Relaxed surfaces of Ba6Sn7S20 (C2/c)

Miller indices refer to the conventional cell with roughly a = 24.5 Å, b = 6.4 Å, c = 23.1 Å, beta = 90.1°. A slab's termination, or an adsorbate's site, needn't be the most stable one. Unless it was free, the lattice is the bulk crystal's, which may come from another functional.

A (100) slab (12 Ba, 40 S and 14 Sn atoms), relaxed in r2SCAN+rVV10:
66
Lattice="6.3659 0 0 0 23.123 0 0 0 27.5598" pbc="T T F"
S 1.866 10.884 7.374
S 4.5 22.446 7.374
Ba 5.391 9.501 8.115
Ba 0.975 21.063 8.115
S 0.685 6.834 8.277
S 5.68 18.396 8.277
Sn 2.13 11.424 9.618
Sn 4.236 22.986 9.618
S 1.956 3.895 9.787
S 4.41 15.457 9.787
Ba 5.258 4.796 10.014
Ba 1.108 16.357 10.014
S 1.929 0.044 10.217
S 4.437 11.605 10.217
Sn 1.749 7.486 10.272
Sn 4.617 19.047 10.272
S 4.082 7.715 10.452
S 2.284 19.276 10.452
S 0.819 9.717 10.762
S 5.547 21.279 10.762
S 4.941 1.73 11.025
S 1.425 13.291 11.025
Sn 2.511 2.356 11.478
Sn 3.854 13.918 11.478
S 0.624 6.575 12.257
S 5.742 18.137 12.257
S 3.899 4.214 12.869
S 2.467 15.775 12.869
Ba 4.879 9.844 12.974
Ba 1.487 21.406 12.974
S 1.703 1.46 13.526
S 4.663 13.021 13.526
Sn 2.356 5.781 13.78
Sn 4.01 17.342 13.78
S 1.703 10.102 14.034
S 4.663 21.663 14.034
Ba 4.879 1.717 14.586
Ba 1.487 13.279 14.586
S 3.899 7.348 14.691
S 2.467 18.909 14.691
S 0.624 4.986 15.303
S 5.742 16.547 15.303
Sn 2.511 9.205 16.082
Sn 3.854 20.767 16.082
S 4.941 9.832 16.535
S 1.425 21.393 16.535
S 0.819 1.844 16.798
S 5.547 13.405 16.798
S 4.082 3.847 17.108
S 2.284 15.408 17.108
Sn 1.749 4.076 17.288
S 1.929 11.518 17.343
Sn 4.617 15.637 17.288
S 4.437 23.079 17.343
Ba 5.258 6.766 17.546
Ba 1.108 18.327 17.546
S 1.956 7.666 17.772
S 4.41 19.228 17.772
Sn 2.13 0.137 17.941
Sn 4.236 11.699 17.941
S 0.685 4.727 19.283
S 5.68 16.289 19.283
Ba 5.391 2.06 19.444
Ba 0.975 13.622 19.444
S 1.866 0.677 20.185
S 4.5 12.239 20.185

A (115) slab (36 Ba, 120 S and 42 Sn atoms), relaxed in r2SCAN+rVV10 with the first 82 atoms held:
198
Lattice="12.683 0 0 -4.5263 38.487 0 0 0 28.2358" pbc="T T F"
Sn 2.193 10.095 11.911
S -2.371 32.376 11.947
S 0.278 8.574 11.996
S -1.827 22.345 11.96
S 1.783 12.429 12.127
S 3.488 17.291 12.077
S 7.545 36.469 12.127
S 0.032 19.102 12.2
S 8.125 19.385 12.334
S 0.612 2.018 12.407
S 6.374 26.058 12.407
S 4.669 21.196 12.456
S 7.879 29.913 12.538
S 10.528 6.111 12.587
S 9.984 16.142 12.574
Sn 5.964 28.392 12.623
S 6.509 15.577 12.733
S 5.846 11.937 12.846
S 3.856 37.563 12.787
S 9.798 2.262 12.855
Sn 2.743 2.88 12.932
S 11.148 11.735 13.083
S 1.131 34.62 13.149
S -1.045 28.999 13.198
S 0.575 15.167 13.279
S 2.411 30.571 13.39
S 4.577 34.175 13.456
S 1.797 5.277 13.562
Ba 5.014 5.956 13.589
Sn 7.884 17.378 13.637
Ba 3.753 14.363 13.74
S 3.251 8.974 13.812
Ba 8.578 13.306 13.788
Ba 7.801 33.515 13.809
S -0.525 25.271 13.935
Ba 6.798 1.668 13.954
Sn 9.743 4.455 14.039
Sn 6.35 20.67 14.024
Ba 8.929 24.698 13.966
Sn -0.874 36.148 13.993
Sn 5.465 9.997 14.095
Sn 1.095 23.564 14.141
Sn 0.209 12.891 14.212
Sn -3.184 29.106 14.196
Sn 2.907 35.9 14.243
S 7.084 8.289 14.301
Ba 10.313 8.863 14.27
Ba -0.239 31.893 14.282
Ba 11.441 0.046 14.427
Ba -2.019 20.255 14.448
S 3.308 24.587 14.424
Ba 2.807 19.198 14.495
Sn -1.324 16.183 14.599
Ba 1.545 27.605 14.647
S 4.762 28.284 14.674
S 4.148 2.99 14.846
S -2.544 37.872 14.78
S 7.604 4.561 15.037
S 5.984 18.394 14.957
S 0.902 37.428 15.087
S 8.095 21.825 15.152
Sn 3.816 30.681 15.304
S 0.714 21.624 15.39
S -3.238 31.298 15.38
S -1.824 34.485 15.449
S 0.051 17.984 15.502
Sn 0.595 5.169 15.613
S 8.714 27.45 15.649
S 11.363 3.648 15.698
S 9.259 17.419 15.662
S 0.185 7.503 15.829
S 1.89 12.365 15.779
S 5.947 31.543 15.829
S -1.566 14.176 15.902
S 6.528 14.459 16.036
S 4.776 21.131 16.109
S 7.171 35.579 16.109
S 3.072 16.27 16.159
S 6.281 24.987 16.24
S 8.93 1.184 16.289
S 8.386 11.216 16.276
Sn 4.367 23.466 16.325
Sn 11.101 2.38 7.662
S 0.653 2.674 8.586
S 9.785 24.213 8.645
S 8.522 30.76 8.57
S -1.021 21.111 8.848
S 6.083 25.775 8.794
S 8.151 20.417 8.938
S 11.135 7.286 8.999
S -3.266 34.609 9.033
S -0.065 11.068 9.116
S 9.876 4.212 9.249
S 7.548 16.908 9.176
S 6.907 1.464 9.279
S 0.217 16.503 9.422
S 10.256 0.55 9.544
S 0.624 34.136 9.474
S 2.329 19.937 9.65
S 4.051 35.421 9.692
Sn 9.469 22.122 9.877
Sn 8.349 32.601 9.89
Ba 6.562 11.171 10.016
S 4.978 13.816 9.98
Ba 10.213 18.262 9.983
Sn 7.995 25.325 10.019
Ba 0.622 0.065 10.089
S 3.807 9.283 10.139
S 1.065 30.36 10.084
Sn 11.448 9.364 10.161
Sn 6.998 14.94 10.33
Ba 5.591 19.071 10.318
Ba -2.081 29.414 10.341
Ba 8.437 6.873 10.377
Sn 9 2.399 10.486
S 8.747 13.306 10.524
Sn 5.36 2.786 10.58
Ba 0.088 5.133 10.557
Ba -0.795 13.693 10.603
Sn -1.43 34.203 10.559
Ba 1.55 36.96 10.561
Sn 1.637 17.836 10.713
Sn 0.341 21.082 10.801
Ba -0.613 24.969 10.756
S 4.83 29.568 10.765
Ba 3.106 32.652 10.884
S 3.503 4.292 10.953
Ba 4.586 24.1 11.054
S 6.369 33.048 11.093
S 5.42 8.427 11.15
S 9.266 9.641 11.217
Sn 2.552 28.947 11.196
S -3.086 26.713 11.264
S 7.633 23.288 11.36
S 2.12 26.714 11.634
Sn 5.425 35.59 11.579
S 7.056 4.06 11.659
S 1.655 22.97 11.705
S -1.575 36.409 11.652
S 4.386 1.021 11.931
S 2.173 32.539 16.305
S 4.904 10.591 16.53
S 4.439 6.847 16.602
S -0.497 29.501 16.577
S 3.608 35.639 16.584
Sn -3.392 36.457 16.657
S -1.074 10.273 16.876
Sn 4.008 4.614 17.04
S 9.645 6.848 16.971
S -2.707 23.92 17.019
S 0.19 0.513 17.143
S 1.14 25.134 17.086
Ba 1.973 9.461 17.182
S 3.056 29.269 17.283
Ba 3.453 0.909 17.352
Sn 6.218 12.479 17.435
S 1.73 3.993 17.471
Ba 7.172 8.591 17.48
Sn 4.922 15.725 17.523
Ba 7.354 19.868 17.632
S -2.187 20.254 17.712
Ba 6.471 28.428 17.679
Sn 1.199 30.775 17.656
Sn -2.441 31.162 17.75
Ba 0.483 35.088 17.675
Sn 3.463 37.845 17.677
Ba 8.64 4.147 17.894
Ba 0.969 14.49 17.918
Sn -0.439 18.621 17.906
Ba -1.877 26.688 17.859
Sn 7.794 24.197 18.075
S 2.752 24.278 18.097
Ba 5.937 33.496 18.147
S 5.495 3.201 18.152
Sn 11.248 8.236 18.216
Ba -0.003 22.389 18.22
Sn 10.893 0.96 18.346
Ba 9.029 15.299 18.252
S 1.581 19.745 18.256
Sn 9.773 11.439 18.359
S -2.018 36.627 18.543
S 4.23 13.624 18.585
S -3.697 33.011 18.692
S 6.342 17.058 18.814
S 1.409 37.912 18.762
S -3.317 29.349 18.987
S -0.348 32.097 18.957
S -0.989 16.653 19.06
S 6.624 22.492 19.12
S 8.108 26.275 19.236
S 5.299 37.439 19.203
S 11.091 13.144 19.298
S 0.476 7.786 19.442
S 7.58 12.45 19.388
S 9.457 9.348 19.591
S 5.907 30.886 19.65
S 10.721 2.801 19.666
Sn 8.141 31.181 20.574

A (110) slab (24 Ba, 80 S and 28 Sn atoms), relaxed in r2SCAN+rVV10 with the first 48 atoms held:
132
Lattice="12.683 0 0 0.1689 23.1224 0 0 0 28.9522" pbc="T T F"
S 1.581 15.762 12.186
Sn 0.595 5.777 12.344
Ba 9.436 18.483 12.29
S 7.604 4.951 12.485
S 10.87 21.479 12.478
Sn 2.743 2.258 12.569
S 0.292 10.233 12.845
Ba 12.295 13.312 12.767
S 0.612 1.322 12.944
S 9.798 1.827 13.018
S 3.922 19.193 13.014
Ba 1.411 21.366 13.218
S 4.3 0.137 13.425
S 4.148 3.856 13.628
S 11.363 4.933 13.612
Sn 3.867 7.466 13.731
Sn 4.689 11.534 13.71
S 2.789 13.2 13.687
S 7.365 16.515 13.731
S 6.789 9.942 14.062
Ba 6.798 2.35 14.152
Ba 4.137 16.196 14.209
S 9.539 13.391 14.342
S 1.653 6.627 14.38
S 3.313 9.732 14.61
S 11.199 16.496 14.572
Ba 8.715 6.926 14.743
Ba 6.053 20.772 14.801
S 6.063 13.18 14.89
S 5.487 6.607 15.221
Sn 8.163 11.588 15.242
Sn 8.985 15.656 15.222
S 10.063 9.923 15.265
S 1.489 18.19 15.34
S 8.703 19.266 15.324
S 8.552 22.985 15.528
Ba 11.441 1.757 15.734
S 8.93 3.93 15.938
S 3.054 21.295 15.935
S 12.24 21.801 16.008
S 12.56 12.889 16.108
Ba 0.557 9.81 16.185
Sn 10.109 20.864 16.383
S 1.982 1.644 16.474
S 5.248 18.171 16.467
Sn 12.257 17.346 16.609
Ba 3.416 4.64 16.662
S 11.271 7.36 16.766
S 10.785 13.308 7.682
S 8.325 10.01 8.003
S 0.338 16.464 8.41
Ba 9.679 6.947 8.734
Sn 10.04 11.317 8.861
Ba 7.745 20.813 8.858
S 6.812 6.692 9.002
S 11.913 9.767 9.029
S 3.172 18.163 9.215
S 10.258 19.232 9.204
Sn 11.958 14.582 9.358
S 10.131 22.972 9.352
S 4.663 21.342 9.646
S 10.514 4.015 9.735
S 1.071 21.81 9.853
Ba 12.687 1.635 9.984
S 1.265 12.962 9.954
Sn 11.645 20.857 10.204
S 3.509 1.639 10.3
S 6.888 18.225 10.291
Ba 5.236 4.642 10.502
Ba 2.178 9.828 10.515
Sn 1.269 17.448 10.459
S 0.18 7.345 10.611
Ba 6.913 9.157 10.695
S 6.992 1.549 10.777
Sn 4.753 19.099 10.792
S 1.781 4.194 11.016
S 4.949 15.359 11.03
S 10.505 15.235 11.114
Sn 5.367 23.084 11.187
S 9.755 11.539 11.269
S 4.806 11.648 11.267
Sn 3.11 13.952 11.347
S 4.228 7.58 11.418
Sn 11.313 9.297 11.429
Sn 8.994 0.03 11.558
S 9.506 7.806 11.755
Ba 7.59 13.99 11.785
S 12.655 18.894 11.807
Sn 9.742 4.087 11.934
S 7.435 21.474 11.977
S 5.417 1.648 16.975
Sn 3.11 19.035 17.018
S 0.197 4.228 17.145
Ba 5.262 9.132 17.168
S 3.346 15.316 17.197
Sn 3.858 23.093 17.394
Sn 1.539 13.825 17.523
S 8.624 15.542 17.534
Sn 9.742 9.17 17.605
S 8.046 11.474 17.686
S 3.097 11.583 17.683
Sn 7.485 0.038 17.765
S 2.347 7.887 17.839
S 7.903 7.763 17.922
S 11.07 18.928 17.936
Sn 8.099 4.023 18.16
S 5.86 21.573 18.175
Ba 5.939 13.965 18.257
S 12.672 15.777 18.342
Ba 10.674 13.294 18.437
Sn 11.583 5.675 18.493
Ba 7.616 18.48 18.45
Sn 1.207 2.266 18.748
S 5.964 4.897 18.661
S 9.343 21.483 18.652
S 11.587 10.161 18.998
Ba 0.165 21.487 18.968
S 11.781 1.313 19.099
S 2.337 19.108 19.217
S 8.189 1.78 19.306
S 2.721 0.151 19.6
Sn 0.894 8.54 19.594
S 2.594 3.89 19.749
S 9.679 4.96 19.737
S 0.939 13.355 19.923
S 6.04 16.43 19.95
Ba 5.107 2.309 20.094
Sn 2.812 11.805 20.091
Ba 3.173 16.175 20.219
S 12.514 6.658 20.542
S 4.527 13.113 20.95
S 2.067 9.814 21.27

A (11-1) slab (24 Ba, 80 S and 28 Sn atoms), relaxed in r2SCAN+rVV10 with the first 76 atoms held:
132
Lattice="12.683 0 0 -1.4287 23.9407 0 0 0 31.185" pbc="T T F"
Sn 9.743 3.306 12.121
Sn 8.985 15.32 12.283
S 7.604 4.272 12.394
Sn 3.821 23.072 12.455
S 6.789 9.501 12.633
S 6.063 12.843 12.6
S 5.248 18.071 12.84
Sn 7.602 23.212 12.779
Sn 3.867 7.023 12.95
Sn 3.109 19.037 13.113
Sn 2.743 1.691 13.168
S 3.313 9.438 13.217
Sn -0.426 17.31 13.189
Sn 8.163 11.395 13.35
S 11.363 4.544 13.488
S 5.826 21.719 13.558
S 9.798 1.39 13.713
S 0.612 0.883 13.772
S 4.148 3.508 13.78
S 1.653 6.378 13.794
S 10.063 9.791 13.801
S -0.123 12.875 13.852
Ba 8.715 6.762 14.068
S 11.055 19.173 14.054
S 9.272 21.838 14.085
S 3.302 15.611 14.273
S 8.604 15.756 14.549
S 2.872 23.802 14.541
S 5.487 6.576 14.611
Ba 6.798 2.188 14.674
Ba 0.557 9.919 14.719
Ba 7.838 18.895 14.674
Ba -0.187 21.919 14.829
Sn 1.557 14.133 14.924
S 2.324 19.767 15.191
S -0.017 16.239 15.274
S 3.332 12.086 15.486
Ba 5.871 14.371 15.468
Ba 5.383 9.57 15.717
S 7.922 11.855 15.699
S 11.271 7.701 15.911
S 8.93 4.173 15.994
Sn 9.697 9.808 16.261
Ba 11.441 2.021 16.356
Ba 3.416 5.046 16.511
Ba 10.697 14.021 16.466
Ba 4.456 21.753 16.511
S 8.383 0.138 16.644
S 2.651 8.185 16.636
S 5.768 17.364 16.573
S 7.953 8.33 16.912
S 1.982 2.103 17.1
S 0.199 4.767 17.131
Ba 2.539 17.179 17.117
S 11.378 11.066 17.333
S 1.191 14.149 17.384
S 9.601 17.562 17.391
S 7.106 20.433 17.405
S 10.642 23.058 17.413
S 1.457 22.551 17.472
S 5.428 2.221 17.627
S -0.109 19.396 17.697
Sn 3.091 12.545 17.835
Sn 11.681 6.63 17.996
S 7.941 14.502 17.968
Sn 8.511 22.25 18.017
Sn 8.145 4.904 18.072
Sn 7.387 16.918 18.235
S 6.006 5.869 18.345
Sn 3.652 0.729 18.406
S 5.191 11.098 18.585
S 4.466 14.44 18.552
Sn 7.434 0.869 18.73
S 3.65 19.669 18.791
Sn 2.269 8.62 18.902
Sn 1.511 20.634 19.064
S 1.873 10.925 7.713
S 4.668 14.076 8.491
Sn 3.434 12.116 8.917
S 5.207 10.4 9.541
Ba 7.328 12.894 9.61
S 10.448 2.644 10.035
Ba 2.07 8.835 10.009
S -0.205 6.863 10.442
S 4.211 6.577 10.677
S 7.293 15.716 10.655
Ba 6.155 20.273 10.737
S 8.503 22.462 10.676
Ba 12.612 0.529 10.806
Ba 5.007 3.48 10.832
S 3.523 0.559 11.134
S 1.719 3.289 11.146
S 2.717 12.243 11.29
Ba 4.162 15.375 11.355
S 3.066 20.96 11.446
S -0.549 21.548 11.442
S 11.172 16.005 11.468
S 8.63 18.834 11.511
S 6.989 0.59 11.638
S 1.546 17.719 11.779
Sn 0.494 5.217 11.93
Sn 4.79 10.912 11.893
S 9.527 12.843 11.919
Sn 10.07 20.638 12.052
Sn 1.184 3.303 19.133
S 1.727 11.098 19.266
Sn 6.464 13.029 19.292
Sn 10.76 18.724 19.255
S 9.708 6.221 19.406
S 4.265 23.35 19.547
S 11.803 2.393 19.743
S 8.189 2.981 19.739
S 2.624 5.107 19.674
S 0.083 7.936 19.717
Ba 7.093 8.565 19.83
S 8.537 11.698 19.895
S 9.535 20.652 20.039
S 7.732 23.381 20.051
Ba 5.1 3.668 20.448
Ba 6.248 20.46 20.353
Ba -1.357 23.411 20.379
S 2.751 1.478 20.509
S 3.961 8.225 20.53
S 7.044 17.363 20.508
S 11.459 17.078 20.743
Ba 9.185 15.106 21.176
S 0.806 21.297 21.15
Ba 3.926 11.047 21.575
S 6.047 13.54 21.644
Sn 7.82 11.825 22.268
S 6.587 9.865 22.694
S 9.382 13.015 23.472

A (11-5) slab (36 Ba, 120 S and 42 Sn atoms), relaxed in r2SCAN+rVV10 with the first 80 atoms held:
198
Lattice="12.683 0 0 4.864 38.557 0 0 0 28.1812" pbc="T T F"
S 11.05 36.954 11.833
S 12.632 1.919 11.937
S 11.95 21.652 12.014
S 12.651 5.402 12.088
S 14.827 18.084 12.139
S 6.677 27.241 12.131
S 6.699 2.557 12.179
S 10.51 8.197 12.307
S 7.246 31.227 12.347
S 4.558 5.352 12.398
S 15.396 22.071 12.355
S 4.577 8.836 12.548
S 10.124 27.659 12.472
S 11.023 12.358 12.653
Ba 9.876 3.225 12.822
S 3.642 12.642 12.78
Ba 5.937 22.594 12.89
S 13.785 9.147 13.046
S 7.613 17.449 13.009
S 13.078 25.414 12.985
Sn 5.841 29.42 12.987
S 7.705 13.47 13.052
Sn 5.367 38.411 13.219
Sn 9.233 19.267 13.32
S 13.489 15.157 13.38
Ba 6.514 34.123 13.545
S 12.895 29.52 13.602
Sn 12.41 7.214 13.652
S 11.372 18.339 13.701
S 12.028 33.118 13.677
Sn 14.778 36.287 13.736
Ba 2.019 3.566 13.823
Ba 10.261 15.347 13.922
S 4.639 15.818 13.901
Ba 9.896 30.741 13.865
S 7.598 9.945 14.011
S 4.496 19.956 13.976
Sn 8.347 26.966 14.007
S 3.71 29.158 13.961
Sn 6.333 4.089 14.104
Sn 9.279 11.596 14.077
S 8.014 5.741 14.171
S 4.083 25.085 14.22
Sn 12.129 27.276 14.175
S 15.98 34.287 14.205
Ba 5.351 0.339 14.26
Ba 10.58 23.502 14.316
S 15.836 38.425 14.281
Ba 13.592 12.12 14.358
Sn 5.698 17.956 14.446
Sn 3.202 8.471 14.53
S 8.448 21.125 14.504
S 9.104 35.904 14.48
Ba 13.962 20.12 14.636
S 7.581 24.723 14.58
S 2.123 0.529 14.802
Sn 11.243 34.975 14.861
Sn 2.426 15.831 14.962
S 7.907 2.216 15.129
S 1.827 6.539 15.135
Sn 14.635 24.822 15.194
S 7.398 28.829 15.197
S 12.863 36.793 15.172
Ba 14.538 31.648 15.291
S 11.97 3.044 15.401
Ba 5.735 12.461 15.359
S 4.589 3.328 15.528
S 11.035 6.85 15.633
S 10.352 26.584 15.71
S 11.054 10.333 15.783
S 13.23 23.015 15.835
S 5.079 32.172 15.826
S 5.101 7.488 15.875
S 8.913 13.128 16.002
S 5.648 36.159 16.042
S 2.96 10.283 16.093
S 13.799 27.002 16.051
S 2.979 13.767 16.244
S 8.526 32.59 16.167
S 9.426 17.289 16.348
S 6.3 35.673 7.993
S 5.862 31.671 8.328
S 1.427 0.496 8.435
S 7.953 22.513 8.533
S 11.975 36.329 8.478
Ba 4.407 22.338 8.643
S 11.614 22.572 8.744
S 8.798 26.5 8.705
S 12.513 7.37 8.933
S 9.098 8.768 9.279
S 14.629 20.402 9.304
S 2.968 3.969 9.397
S 9.164 12.606 9.398
Sn 6.518 33.812 9.371
Ba 16.597 37.284 9.447
S 14.566 24.382 9.563
Sn 7.683 24.647 9.616
Ba 8.708 37.046 9.646
S 2.399 10.163 9.658
S 13.011 13.308 9.842
S 13.569 27.939 9.935
Sn 10.46 6.955 10.047
S 5.801 14.83 9.969
Ba 8.037 29.294 9.961
Ba 11.781 10.238 10.101
Ba 11.574 25.592 10.064
Sn 4.152 31.448 10.126
S 9.399 0.784 10.23
Sn 1.677 1.986 10.164
Sn 9.849 21.945 10.236
S 6.211 10.848 10.264
S 5.425 24.625 10.326
S 9.067 5.093 10.434
Sn 10.854 13.926 10.446
Sn 13.655 22.343 10.407
Sn 12.825 37.511 10.357
S 5.595 20.319 10.494
S 4.787 29.199 10.537
S 14.418 31.755 10.645
Ba 11.769 33.992 10.621
Ba 2.248 7.176 10.703
Sn 7.095 13.064 10.709
Ba 12.128 18.586 10.69
S 10.8 30.893 10.681
S 8.498 34.003 10.681
S 9.093 19.731 10.815
S 10.239 16.118 10.913
Ba 2.93 15.021 11.008
S 4.612 33.668 10.955
Sn 4.711 3.406 11.054
Sn 12.901 29.848 11.074
Sn 3.978 10.838 11.238
S 14.444 35.789 11.369
Sn 3.5 19.919 11.478
S 3.556 1.309 11.612
S 9.084 23.897 11.562
Ba 15.928 26.585 11.626
Ba 7.464 7.772 11.691
S 5.983 36.721 11.714
Ba 8.148 7.913 16.49
S 14.492 17.522 16.468
S 12.056 14.377 16.569
Ba 4.548 27.658 16.556
S 11.391 30.346 16.62
Sn 16.976 34.324 16.703
S 6.031 18.454 16.812
Sn 11.634 4.847 16.943
Sn 10.901 12.28 17.127
Sn 7.574 24.395 17.107
Ba 12.681 0.665 17.173
S 3.181 20.575 17.227
S 10.237 38.124 17.268
S 11.382 34.512 17.367
Sn 8.517 2.621 17.473
Ba 13.364 8.51 17.479
S 11.978 20.24 17.501
S 6.057 22.487 17.536
S 9.676 23.349 17.5
Ba 8.348 35.656 17.491
Ba 8.707 20.251 17.56
S 15.688 25.044 17.645
Sn 4.758 1.76 17.736
S 6.544 10.593 17.748
S 14.881 33.924 17.687
Sn 7.65 16.731 17.824
Sn 6.821 31.9 17.774
S 9.401 4.838 17.918
S 15.051 29.617 17.855
Sn 10.627 32.298 17.945
Sn 13.935 13.699 18.017
S 6.212 14.901 17.951
Ba 3.83 5.448 18.08
Sn 5.152 8.731 18.134
Sn 3.641 22.794 18.055
Ba 8.902 28.651 18.118
S 9.811 0.855 18.212
Ba 12.439 24.949 18.22
S 6.906 26.304 18.246
S 2.6 2.377 18.339
S 13.212 5.523 18.523
Ba 11.767 17.197 18.535
Sn 12.793 29.596 18.565
S 5.91 29.861 18.619
Ba 3.878 16.959 18.734
S 6.448 3.08 18.783
S 12.644 11.717 18.784
Sn 13.958 20.431 18.811
S 6.514 6.917 18.902
S 5.847 33.841 18.877
S 3.099 8.316 19.248
S 8.862 31.671 19.437
S 11.677 27.742 19.477
Ba 16.069 31.905 19.538
S 12.523 31.73 19.648
S 14.185 15.189 19.746
S 8.501 17.913 19.703
S 14.614 22.572 19.853
S 14.176 18.57 20.188

A (51-1) slab (36 Ba, 120 S and 42 Sn atoms), relaxed in r2SCAN+rVV10 with the first 84 atoms held:
198
Lattice="20.0999 0 0 -4.9338 23.4703 0 0 0 29.2866" pbc="T T F"
S 18.65 1.865 12.33
S 14.602 2.605 12.334
S 9.413 9.181 12.279
S 0.97 13.245 12.32
Sn 16.892 3.469 12.36
S 2.965 16.056 12.443
S 4.582 11.013 12.556
S -1.007 17.129 12.61
S -0.831 21.249 12.568
S 11.256 1.672 12.846
S 5.667 7.788 12.9
S 6.146 21.022 12.888
S 7.284 2.745 13.013
S 9.279 5.555 13.136
Sn 13.457 15.332 13.096
S 15.746 16.195 13.122
S 11.699 16.936 13.126
S 0.836 9.62 13.176
S -4.534 22.897 13.286
S 0.237 5.556 13.54
S -2.307 11.194 13.468
S 6.394 17.346 13.454
S 2.416 19.627 13.495
S 3.932 4.52 13.583
S 14.008 10.905 13.647
S 11.609 22.631 13.596
Sn 10.807 7.278 13.725
Ba 1.414 2.555 13.789
S -3.485 19.5 14.002
Sn 4.044 21.383 14.001
Sn 9.289 2.051 14.053
S 7.663 11.513 14.193
Sn 6.684 13.804 14.158
Ba -1.566 14.358 14.179
Ba 5.628 0.32 14.267
S 12.593 5.409 14.321
Sn 18.455 0.258 14.431
S 16.479 4.69 14.44
Sn 6.027 9.712 14.369
Ba 2.719 7.324 14.509
Ba 14.502 7.953 14.642
Ba 10.806 11.515 14.644
Ba 8.433 23.238 14.574
Ba 11.942 19.701 14.713
Ba 2.489 12.144 14.778
S 8.83 14.778 14.847
Sn -0.819 9.755 14.917
Sn 6.854 19.21 14.855
S 12.715 14.059 14.965
Ba -0.42 19.148 15.02
Ba 6.774 5.11 15.107
Sn 18.624 5.664 15.129
S 17.645 7.955 15.094
Sn 16.02 17.417 15.233
Sn -3.77 21.555 15.285
S 3.76 23.438 15.285
Ba 3.794 16.913 15.497
S 11.3 8.563 15.64
Sn 14.501 12.189 15.561
S 4.972 13.912 15.747
S 1.277 14.948 15.704
S 8.766 20.307 15.691
S 18.914 2.122 15.833
S 7.515 8.274 15.818
S -2.142 23.312 15.791
S 4.808 20.041 16.001
S 4.372 9.848 16.11
S 13.61 2.532 16.16
S 9.562 3.273 16.165
Sn 11.852 4.136 16.191
S 16.029 13.912 16.15
S -2.075 16.723 16.273
S -0.458 11.68 16.387
S 14.053 17.796 16.44
S 14.229 21.916 16.399
S 6.215 2.339 16.677
S 0.626 8.455 16.731
S 1.105 21.689 16.718
S 2.243 3.412 16.844
Sn 8.416 15.999 16.927
S 4.239 6.223 16.967
S 15.896 10.287 17.007
S 10.706 16.862 16.952
S 6.658 17.603 16.957
Sn 4.852 10.722 7.882
S 9.033 1.866 8.568
S 5.855 12.804 8.667
S -3.22 16.895 9.038
S 12.604 2.186 9.118
S 11.049 20.542 9.067
S 16.681 1.499 9.209
S 10.485 7.061 9.204
S 6.857 20.251 9.338
S 0.305 22.313 9.413
S 6.148 9.059 9.48
S 2.85 10.517 9.467
S 0.497 15.609 9.468
S 5.294 4.785 9.82
S -3.645 22.079 9.786
S 12.524 10.662 9.857
S 9.128 3.341 9.962
S -1.353 10.182 9.989
Sn 11.659 13.17 9.982
S 1.668 18.96 10.022
Sn 14.582 1.469 10.135
Ba 6.364 1.939 10.114
Sn -1.805 15.625 10.296
Sn 8.989 20.673 10.261
Ba 5.943 23.339 10.25
Ba 3.5 13.441 10.53
Ba 7.747 6.562 10.62
Sn 11.178 8.81 10.6
S 16.894 5.36 10.725
Ba 13.183 22.64 10.704
S 1.284 4.141 10.758
Sn 11.778 18.564 10.769
Sn -1.68 22.842 10.762
Ba -0.487 7.124 10.897
Sn 4.256 9.129 11.006
Ba 15.611 11.207 11.037
Ba 7.572 11.566 10.953
Ba -3.596 19.183 10.966
S 13.833 14.064 11.077
Ba 11.895 4.456 11.215
S 2.646 7.335 11.182
S -2.42 13.562 11.21
Ba 4.778 18.699 11.241
Sn 3.434 4.928 11.263
Sn 1.265 20.98 11.323
S 8.894 22.85 11.347
Sn 1.096 16.956 11.38
S 16.685 7.085 11.827
Sn -0.522 11.446 11.765
S 13.606 19.76 11.838
S 3.756 1.389 11.881
S 10.108 13.159 11.892
S 6.307 14.319 11.86
S 2.974 22.624 11.861
Ba 8.946 16.072 12.014
S 12.68 7.589 12.097
S 9.637 19.214 12.104
S 15.671 0.254 17.182
S 12.628 11.879 17.189
Ba 16.362 3.396 17.272
S 19.001 5.148 17.427
S 15.2 6.309 17.395
S 1.452 18.079 17.406
S -2.7 20.314 17.426
S 6.769 23.178 17.448
Sn 5.73 8.021 17.521
S 8.623 12.383 17.46
Sn 4.113 2.512 17.907
S 11.481 20.088 17.94
Ba 0.43 0.769 18.045
Sn 1.774 14.54 18.024
Sn -0.99 21.958 17.964
S 7.629 5.906 18.077
S 2.562 12.133 18.104
Ba 13.413 15.012 18.071
S 11.476 5.403 18.209
Ba 9.697 8.261 18.25
Ba 8.804 0.285 18.321
Ba 17.736 7.902 18.333
Sn 0.953 10.339 18.28
Ba 5.695 12.344 18.39
Sn 13.53 0.904 18.517
S 3.925 15.327 18.528
Sn 1.955 20.096 18.524
S 8.415 14.108 18.561
Ba 7.192 20.299 18.582
Sn 14.131 10.658 18.686
Ba -2.538 12.906 18.666
Ba 1.709 6.027 18.757
Sn 7.014 3.843 18.991
Ba 14.432 19.599 19.037
Sn 11.386 22.265 19.025
Ba -1.156 17.528 19.173
Sn 10.727 17.999 19.151
S 3.541 0.508 19.265
Sn 13.649 6.298 19.305
S 6.562 9.286 19.298
S 16.181 16.127 19.324
S 12.785 8.806 19.429
S -0.085 14.683 19.467
S 3.92 20.86 19.5
S 4.712 3.858 19.819
S 2.359 8.951 19.819
S -0.94 10.409 19.807
S -0.03 20.625 19.874
S 13.518 22.687 19.949
S 14.824 12.407 20.083
S 8.627 17.969 20.078
S 8.428 2.573 20.249
S 12.704 17.281 20.169
S 9.325 22.396 20.22
S -0.646 6.664 20.619
S 16.275 17.602 20.719
Sn 0.357 8.746 21.405
